Relaxed crystal structures

CuAsSe (Pnma), relaxed in r2SCAN:
{"group": "Pnma", "cell": {"a": 11.752, "b": 3.923, "c": 5.578}, "sites": [["Cu", "4c", 0.1681, 0.25, 0.0873], ["As", "4c", 0.0154, 0.25, 0.3589], ["Se", "4c", 0.1672, 0.75, 0.8414]]}

CuPSe (Pnma), relaxed in r2SCAN:
{"group": "Pnma", "cell": {"a": 11.521, "b": 3.723, "c": 5.409}, "sites": [["Cu", "4c", 0.1552, 0.25, 0.1083], ["P", "4c", 0.0109, 0.25, 0.3727], ["Se", "4c", 0.1639, 0.75, 0.828]]}

CuAu2TaTe4 (P-42m), relaxed in r2SCAN:
{"group": "P-42m", "cell": {"a": 6.225, "c": 6.062}, "sites": [["Ta", "1a", 0, 0, 0], ["Cu", "1c", 0, 0, 0.5], ["Au", "2e", 0.5, 0, 0], ["Te", "4n", 0.2442, 0.2442, 0.2671]]}

Cu3Au3Ta2Te8 (R3m), relaxed in r2SCAN:
{"group": "R3m", "cell": {"a": 8.665, "c": 21.186}, "sites": [["Ta", "3a", 0, 0, 0], ["Ta", "3a", 0, 0, 0.5006], ["Cu", "9b", 0.1653, 0.8347, 0.0846], ["Au", "9b", 0.8346, 0.1654, 0.9152], ["Te", "3a", 0, 0, 0.1255], ["Te", "3a", 0, 0, 0.6284], ["Te", "9b", 0.1715, 0.8285, 0.963], ["Te", "9b", 0.1651, 0.8349, 0.4528]]}

CuZnAuSiTe4 (I-4), relaxed in r2SCAN:
{"group": "I-4", "cell": {"a": 6.064, "c": 12.144}, "sites": [["Zn", "2a", 0, 0, 0], ["Si", "2b", 0, 0, 0.5], ["Cu", "2c", 0, 0.5, 0.25], ["Au", "2d", 0, 0.5, 0.75], ["Te", "8g", 0.2477, 0.2699, 0.1246]]}

CuAu2TaSe4 (P-42m), relaxed in r2SCAN:
{"group": "P-42m", "cell": {"a": 6.01, "c": 5.783}, "sites": [["Ta", "1a", 0, 0, 0], ["Cu", "1c", 0, 0, 0.5], ["Au", "2e", 0.5, 0, 0], ["Se", "4n", 0.232, 0.232, 0.2603]]}

Cu2AuTaTe4 (P-42m), relaxed in r2SCANh:
{"group": "P-42m", "cell": {"a": 6.028, "c": 6.153}, "sites": [["Ta", "1a", 0, 0, 0], ["Au", "1c", 0, 0, 0.5], ["Cu", "2e", 0.5, 0, 0], ["Te", "4n", 0.26, 0.26, 0.2391]]}

CuAu2NbTe4 (P-42m), relaxed in r2SCAN:
{"group": "P-42m", "cell": {"a": 6.224, "c": 6.056}, "sites": [["Nb", "1a", 0, 0, 0], ["Cu", "1c", 0, 0, 0.5], ["Au", "2e", 0.5, 0, 0], ["Te", "4n", 0.2448, 0.2448, 0.2674]]}

CuAu2TaTe4 (P42/n), relaxed in r2SCAN:
{"group": "P4_2/n", "origin": 2, "cell": {"a": 8.944, "c": 6.027}, "sites": [["Ta", "2a", 0.25, 0.25, 0.25], ["Cu", "2b", 0.25, 0.25, 0.75], ["Au", "4c", 0, 0, 0], ["Te", "8g", 0.2916, 0.0098, 0.9976]]}

CuAu2TaTe4 (P-42c), relaxed in r2SCAN:
{"group": "P-42c", "cell": {"a": 6.147, "c": 12.431}, "sites": [["Ta", "2a", 0, 0, 0.25], ["Cu", "2b", 0.5, 0, 0.25], ["Au", "2d", 0, 0.5, 0.25], ["Au", "2e", 0, 0, 0], ["Te", "8n", 0.267, 0.244, 0.1278]]}
